Relaxed structures from a DFT study of Cu(vtms) adsorbed on Al-terminated θ-CuAl2(001)

They can include metastable forms and reference structures, such as a clean host or a free molecule. Learned potentials proposed many of the starting structures, and made any amorphous part.

A slab (Al64C5Cu25H12Si), relaxed in rev-vdW-DF2 with the first 48 atoms held:
107
Lattice="12.0884 0 0 0 12.0884 0 0 0 27.5" pbc="T T F"
Al 3.979 0.957 6
Al 10.023 0.957 6
Al 0.957 2.065 6
Al 7.001 2.065 6
Al 5.088 3.979 6
Al 11.132 3.979 6
Al 2.065 5.088 6
Al 8.11 5.088 6
Al 3.979 7.001 6
Al 10.023 7.001 6
Al 0.957 8.11 6
Al 7.001 8.11 6
Al 5.088 10.023 6
Al 11.132 10.023 6
Al 2.065 11.132 6
Al 8.11 11.132 6
Cu 0 0 7.218
Cu 6.044 0 7.218
Cu 3.022 3.022 7.218
Cu 9.066 3.022 7.218
Cu 0 6.044 7.218
Cu 6.044 6.044 7.218
Cu 3.022 9.066 7.218
Cu 9.066 9.066 7.218
Al 2.065 0.957 8.435
Al 8.11 0.957 8.435
Al 5.088 2.065 8.435
Al 11.132 2.065 8.435
Al 0.957 3.979 8.435
Al 7.001 3.979 8.435
Al 3.979 5.088 8.435
Al 10.023 5.088 8.435
Al 2.065 7.001 8.435
Al 8.11 7.001 8.435
Al 5.088 8.11 8.435
Al 11.132 8.11 8.435
Al 0.957 10.023 8.435
Al 7.001 10.023 8.435
Al 3.979 11.132 8.435
Al 10.023 11.132 8.435
Cu 0 0 9.653
Cu 6.044 0 9.653
Cu 3.022 3.022 9.653
Cu 9.066 3.022 9.653
Cu 0 6.044 9.653
Cu 6.044 6.044 9.653
Cu 3.022 9.066 9.653
Cu 9.066 9.066 9.653
Al 3.998 0.979 10.838
Al 0.951 2.08 10.799
Al 6.976 2.075 10.839
Al 11.124 3.961 10.837
Al 2.063 5.099 10.816
Al 8.091 5.076 10.822
Al 3.963 7.003 10.811
Al 10.006 6.955 10.797
Al 0.946 8.115 10.814
Al 6.998 8.109 10.825
Al 5.111 10.015 10.81
Al 11.154 10.008 10.801
Al 8.138 11.15 10.811
Al 2.099 11.175 10.823
Al 10.051 0.971 10.863
Al 5.116 3.968 10.856
Cu 9.001 3.037 12.025
Cu 0.025 0.026 12.135
Cu 6.085 0.014 12.133
Cu 3.046 3.054 12.123
Cu 12.069 6.013 12.139
Cu 3.02 9.103 12.117
Cu 9.085 9.06 12.111
Cu 6.055 6.038 12.164
Al 3.865 5.236 13.043
Al 8.279 6.97 13.05
Al 8.228 0.832 13.131
Al 2.11 0.976 13.122
Al 5.149 2.099 13.124
Al 0.894 3.869 13.065
Al 11.164 8.112 13.108
Al 5.107 8.174 13.094
Al 0.915 9.988 13.088
Al 6.993 9.99 13.109
Al 10.098 11.075 13.136
Al 3.967 11.196 13.099
Al 2.018 7.065 13.152
Al 10.171 4.944 13.337
Al 11.106 1.973 13.364
Al 7.398 4.454 13.505
Cu 9.098 2.838 14.405
C 5.632 2.758 14.986
H 4.754 3.378 15.255
C 6.934 3.557 15.28
H 5.572 1.857 15.626
H 7.69 2.813 15.689
H 5.909 6.789 15.698
H 4.571 5.725 16.194
H 8.824 6.132 16.346
C 5.565 6.101 16.487
Si 6.805 4.715 16.78
C 8.495 5.453 17.148
H 9.264 4.67 17.253
H 5.435 6.688 17.41
H 5.244 3.245 18.078
H 8.469 6.026 18.088
C 6.235 3.689 18.255
H 6.939 2.868 18.462
H 6.167 4.309 19.162

A slab (Al64C5Cu25H12Si), relaxed in rev-vdW-DF2 with the first 48 atoms held:
107
Lattice="12.0884 0 0 0 12.0884 0 0 0 27.5" pbc="T T F"
Al 3.979 0.957 6
Al 10.023 0.957 6
Al 0.957 2.065 6
Al 7.001 2.065 6
Al 5.088 3.979 6
Al 11.132 3.979 6
Al 2.065 5.088 6
Al 8.11 5.088 6
Al 3.979 7.001 6
Al 10.023 7.001 6
Al 0.957 8.11 6
Al 7.001 8.11 6
Al 5.088 10.023 6
Al 11.132 10.023 6
Al 2.065 11.132 6
Al 8.11 11.132 6
Cu 0 0 7.218
Cu 6.044 0 7.218
Cu 3.022 3.022 7.218
Cu 9.066 3.022 7.218
Cu 0 6.044 7.218
Cu 6.044 6.044 7.218
Cu 3.022 9.066 7.218
Cu 9.066 9.066 7.218
Al 2.065 0.957 8.435
Al 8.11 0.957 8.435
Al 5.088 2.065 8.435
Al 11.132 2.065 8.435
Al 0.957 3.979 8.435
Al 7.001 3.979 8.435
Al 3.979 5.088 8.435
Al 10.023 5.088 8.435
Al 2.065 7.001 8.435
Al 8.11 7.001 8.435
Al 5.088 8.11 8.435
Al 11.132 8.11 8.435
Al 0.957 10.023 8.435
Al 7.001 10.023 8.435
Al 3.979 11.132 8.435
Al 10.023 11.132 8.435
Cu 0 0 9.653
Cu 6.044 0 9.653
Cu 3.022 3.022 9.653
Cu 9.066 3.022 9.653
Cu 0 6.044 9.653
Cu 6.044 6.044 9.653
Cu 3.022 9.066 9.653
Cu 9.066 9.066 9.653
Al 3.965 0.962 10.819
Al 10.004 0.954 10.814
Al 0.942 2.079 10.809
Al 6.99 2.093 10.81
Al 5.087 3.967 10.815
Al 11.138 3.969 10.824
Al 2.083 5.093 10.825
Al 8.117 5.103 10.819
Al 3.972 6.987 10.819
Al 10.007 6.998 10.824
Al 0.949 8.123 10.823
Al 7.001 8.119 10.817
Al 5.096 9.994 10.808
Al 11.141 10.014 10.819
Al 2.083 11.138 10.81
Al 8.129 11.129 10.816
Cu 6.051 12.084 12.022
Cu 12.083 0.001 12.11
Cu 3.035 3.003 12.139
Cu 9.053 3.035 12.129
Cu 0.003 6.045 12.132
Cu 6.044 6.041 12.111
Cu 3.033 9.063 12.13
Cu 9.056 9.086 12.143
Al 2.083 0.906 13.07
Al 11.134 2.079 13.117
Al 0.916 3.923 13.096
Al 6.92 3.931 13.076
Al 3.982 5.079 13.131
Al 9.963 5.15 13.092
Al 2.13 6.945 13.093
Al 8.104 7.007 13.13
Al 5.146 8.137 13.09
Al 11.177 8.163 13.095
Al 0.951 10.015 13.115
Al 3.959 11.139 13.149
Al 9.993 11.189 13.093
Al 8.124 0.967 13.152
Al 6.997 10.03 13.22
Al 5.066 2.031 13.261
Cu 6.026 12.075 14.387
H 3.143 2.141 15.658
H 2.996 11.117 15.956
H 7.758 11.175 16.172
C 6.669 11.274 16.199
C 6.052 0.434 16.403
H 6.12 10.345 16.383
H 6.729 1.299 16.46
C 3.532 2.232 16.685
H 4.223 3.091 16.705
C 3.29 11.243 17.01
Si 4.388 0.66 17.256
H 2.682 2.472 17.344
H 3.784 10.315 17.339
H 2.367 11.352 17.601
C 4.782 0.833 19.093
H 5.439 1.695 19.282
H 5.29 12.023 19.475
H 3.861 0.978 19.679

A slab (Al64C5Cu25H12Si), relaxed in rev-vdW-DF2 with the first 48 atoms held:
107
Lattice="12.0884 0 0 0 12.0884 0 0 0 27.5" pbc="T T F"
Al 3.979 0.957 6
Al 10.023 0.957 6
Al 0.957 2.065 6
Al 7.001 2.065 6
Al 5.088 3.979 6
Al 11.132 3.979 6
Al 2.065 5.088 6
Al 8.11 5.088 6
Al 3.979 7.001 6
Al 10.023 7.001 6
Al 0.957 8.11 6
Al 7.001 8.11 6
Al 5.088 10.023 6
Al 11.132 10.023 6
Al 2.065 11.132 6
Al 8.11 11.132 6
Cu 0 0 7.218
Cu 6.044 0 7.218
Cu 3.022 3.022 7.218
Cu 9.066 3.022 7.218
Cu 0 6.044 7.218
Cu 6.044 6.044 7.218
Cu 3.022 9.066 7.218
Cu 9.066 9.066 7.218
Al 2.065 0.957 8.435
Al 8.11 0.957 8.435
Al 5.088 2.065 8.435
Al 11.132 2.065 8.435
Al 0.957 3.979 8.435
Al 7.001 3.979 8.435
Al 3.979 5.088 8.435
Al 10.023 5.088 8.435
Al 2.065 7.001 8.435
Al 8.11 7.001 8.435
Al 5.088 8.11 8.435
Al 11.132 8.11 8.435
Al 0.957 10.023 8.435
Al 7.001 10.023 8.435
Al 3.979 11.132 8.435
Al 10.023 11.132 8.435
Cu 0 0 9.653
Cu 6.044 0 9.653
Cu 3.022 3.022 9.653
Cu 9.066 3.022 9.653
Cu 0 6.044 9.653
Cu 6.044 6.044 9.653
Cu 3.022 9.066 9.653
Cu 9.066 9.066 9.653
Al 3.969 0.95 10.776
Al 0.95 2.085 10.788
Al 6.956 2.112 10.773
Al 11.151 3.971 10.776
Al 8.08 5.065 10.831
Al 10.001 6.942 10.79
Al 3.958 7.003 10.828
Al 0.978 8.098 10.795
Al 5.113 10.009 10.804
Al 11.162 9.995 10.803
Al 8.133 11.134 10.79
Al 2.07 11.16 10.782
Al 10.029 0.955 10.871
Al 5.034 4.034 10.925
Al 6.993 8.092 10.866
Al 2.083 5.082 10.964
Cu 12.061 0.024 12.146
Cu 2.988 2.977 12.096
Cu 9.096 2.981 12.127
Cu 0.018 6 12.121
Cu 9.095 9.023 12.104
Cu 3.03 9.14 12.095
Cu 6.063 12.071 12.068
Cu 5.971 6.064 12.258
Al 2.049 0.948 13.136
Al 8.111 0.916 13.102
Al 11.386 2.323 13.053
Al 8.241 6.864 13.081
Al 11.107 8.096 13.105
Al 0.909 10.052 13.092
Al 9.975 11.134 13.101
Al 3.957 11.18 13.117
Al 4.978 1.765 13.244
Al 7.085 3.867 13.166
Al 10.101 4.997 13.171
Al 5.279 8.432 13.156
Al 7.203 10.181 13.228
Al 1.637 7.423 13.353
Cu 4.735 4.101 13.499
Al 1.244 4.161 13.545
Al 3.872 6.287 13.831
H 4.164 3.97 15.433
C 2.062 4.557 15.364
C 3.567 4.917 15.355
H 1.466 5.362 15.834
H 1.891 3.649 15.972
H 6.337 6.665 15.969
H 3.674 8.2 16.332
H 6.545 5.038 16.655
C 6.048 6.01 16.807
Si 4.179 5.806 16.92
H 2.265 7.425 17.091
C 3.364 7.494 17.119
H 6.452 6.454 17.731
H 3.645 7.935 18.089
H 4.21 3.743 18.331
C 3.751 4.741 18.413
H 2.664 4.604 18.51
H 4.117 5.204 19.342

A slab (Al64C5Cu25H12Si), relaxed in rev-vdW-DF2 with the first 48 atoms held:
107
Lattice="12.0884 0 0 0 12.0884 0 0 0 27.5" pbc="T T F"
Al 3.979 0.957 6
Al 10.023 0.957 6
Al 0.957 2.065 6
Al 7.001 2.065 6
Al 5.088 3.979 6
Al 11.132 3.979 6
Al 2.065 5.088 6
Al 8.11 5.088 6
Al 3.979 7.001 6
Al 10.023 7.001 6
Al 0.957 8.11 6
Al 7.001 8.11 6
Al 5.088 10.023 6
Al 11.132 10.023 6
Al 2.065 11.132 6
Al 8.11 11.132 6
Cu 0 0 7.218
Cu 6.044 0 7.218
Cu 3.022 3.022 7.218
Cu 9.066 3.022 7.218
Cu 0 6.044 7.218
Cu 6.044 6.044 7.218
Cu 3.022 9.066 7.218
Cu 9.066 9.066 7.218
Al 2.065 0.957 8.435
Al 8.11 0.957 8.435
Al 5.088 2.065 8.435
Al 11.132 2.065 8.435
Al 0.957 3.979 8.435
Al 7.001 3.979 8.435
Al 3.979 5.088 8.435
Al 10.023 5.088 8.435
Al 2.065 7.001 8.435
Al 8.11 7.001 8.435
Al 5.088 8.11 8.435
Al 11.132 8.11 8.435
Al 0.957 10.023 8.435
Al 7.001 10.023 8.435
Al 3.979 11.132 8.435
Al 10.023 11.132 8.435
Cu 0 0 9.653
Cu 6.044 0 9.653
Cu 3.022 3.022 9.653
Cu 9.066 3.022 9.653
Cu 0 6.044 9.653
Cu 6.044 6.044 9.653
Cu 3.022 9.066 9.653
Cu 9.066 9.066 9.653
Al 3.964 0.95 10.819
Al 10.026 0.936 10.816
Al 0.948 2.066 10.817
Al 6.974 2.076 10.809
Al 5.099 3.979 10.814
Al 11.161 3.971 10.808
Al 2.079 5.094 10.818
Al 8.105 5.099 10.821
Al 3.974 6.983 10.825
Al 10.016 6.982 10.811
Al 0.943 8.117 10.823
Al 6.988 8.123 10.811
Al 5.098 10.015 10.823
Al 11.141 10.013 10.818
Al 2.068 11.148 10.824
Al 8.113 11.149 10.814
Cu 9.073 3.013 12.022
Cu 6.03 0.012 12.128
Cu 12.069 0.01 12.143
Cu 3.026 3.022 12.11
Cu 0.003 6.032 12.13
Cu 6.064 6.028 12.141
Cu 3.022 9.063 12.132
Cu 9.065 9.069 12.111
Al 8.099 0.939 13.149
Al 2.058 0.964 13.131
Al 5.136 2.145 13.076
Al 0.933 3.923 13.091
Al 3.986 5.085 13.13
Al 2.12 6.937 13.093
Al 8.161 6.979 13.075
Al 5.143 8.149 13.096
Al 11.14 8.115 13.115
Al 0.903 9.978 13.095
Al 6.987 10.02 13.117
Al 3.915 11.192 13.092
Al 9.966 11.159 13.093
Al 11.131 2.072 13.216
Al 10.018 5.103 13.154
Al 7.038 3.995 13.262
Cu 9.082 3.03 14.386
H 6.829 5.805 15.7
H 9.925 6.063 15.998
H 10.051 1.299 16.145
C 9.912 2.383 16.186
H 7.803 2.24 16.448
C 8.642 2.95 16.4
H 10.819 2.963 16.378
H 5.919 4.673 16.729
C 6.751 5.396 16.721
C 9.815 5.748 17.047
Si 8.354 4.589 17.279
H 10.763 5.284 17.365
H 6.481 6.226 17.393
H 9.673 6.656 17.654
C 8.199 4.157 19.109
H 7.361 3.465 19.286
H 9.115 3.674 19.48
H 8.022 5.06 19.713

A slab (Al64C5Cu25H12Si), relaxed in rev-vdW-DF2 with the first 48 atoms held:
107
Lattice="12.0884 0 0 0 12.0884 0 0 0 27.5" pbc="T T F"
Al 3.979 0.957 6
Al 10.023 0.957 6
Al 0.957 2.065 6
Al 7.001 2.065 6
Al 5.088 3.979 6
Al 11.132 3.979 6
Al 2.065 5.088 6
Al 8.11 5.088 6
Al 3.979 7.001 6
Al 10.023 7.001 6
Al 0.957 8.11 6
Al 7.001 8.11 6
Al 5.088 10.023 6
Al 11.132 10.023 6
Al 2.065 11.132 6
Al 8.11 11.132 6
Cu 0 0 7.218
Cu 6.044 0 7.218
Cu 3.022 3.022 7.218
Cu 9.066 3.022 7.218
Cu 0 6.044 7.218
Cu 6.044 6.044 7.218
Cu 3.022 9.066 7.218
Cu 9.066 9.066 7.218
Al 2.065 0.957 8.435
Al 8.11 0.957 8.435
Al 5.088 2.065 8.435
Al 11.132 2.065 8.435
Al 0.957 3.979 8.435
Al 7.001 3.979 8.435
Al 3.979 5.088 8.435
Al 10.023 5.088 8.435
Al 2.065 7.001 8.435
Al 8.11 7.001 8.435
Al 5.088 8.11 8.435
Al 11.132 8.11 8.435
Al 0.957 10.023 8.435
Al 7.001 10.023 8.435
Al 3.979 11.132 8.435
Al 10.023 11.132 8.435
Cu 0 0 9.653
Cu 6.044 0 9.653
Cu 3.022 3.022 9.653
Cu 9.066 3.022 9.653
Cu 0 6.044 9.653
Cu 6.044 6.044 9.653
Cu 3.022 9.066 9.653
Cu 9.066 9.066 9.653
Al 10.03 0.941 10.773
Al 4.024 1.01 10.85
Al 0.94 2.097 10.779
Al 7 2.072 10.752
Al 11.123 3.969 10.814
Al 8.052 5.034 10.841
Al 2.056 5.113 10.806
Al 9.954 6.947 10.788
Al 3.948 7.004 10.811
Al 0.925 8.14 10.803
Al 6.96 8.129 10.79
Al 5.093 10.049 10.833
Al 11.124 10.029 10.826
Al 8.12 11.125 10.775
Al 2.117 11.196 10.791
Al 5.11 3.95 10.895
Cu 3.009 3.057 12.098
Cu 5.989 6.044 12.125
Cu 12.051 6.052 12.116
Cu 9.069 9.048 12.1
Cu 3.006 9.102 12.116
Cu 0.012 12.081 12.1
Cu 6.066 0.052 12.231
Cu 9.072 2.998 12.172
Al 3.83 5.219 13.037
Al 8.63 0.432 13.07
Al 1.963 1.012 13.133
Al 11.242 2.131 13.082
Al 0.968 4.029 13.149
Al 9.971 5.157 13.073
Al 1.998 7.061 13.149
Al 8.054 7.083 13.128
Al 5.047 8.132 13.127
Al 11.151 8.092 13.095
Al 6.944 9.93 13.086
Al 0.965 9.998 13.097
Al 3.9 11.167 13.108
Cu 6.978 2.136 13.197
Al 7.293 4.511 13.518
Al 10.436 10.711 13.454
Al 4.53 1.745 13.551
C 6.635 3.342 15.121
C 5.183 2.764 15.191
H 7.365 2.511 15.29
H 4.445 3.579 15.322
H 6.331 6.669 15.862
H 5.084 2.111 16.078
H 9.175 5.492 16.095
H 4.922 5.795 16.507
H 9.436 3.845 16.716
Si 6.99 4.387 16.685
C 5.997 5.986 16.659
C 8.831 4.758 16.839
H 6.106 6.517 17.619
H 9.049 5.17 17.838
H 6.972 2.393 18.201
H 5.39 3.209 18.227
C 6.476 3.376 18.19
H 6.764 3.906 19.111
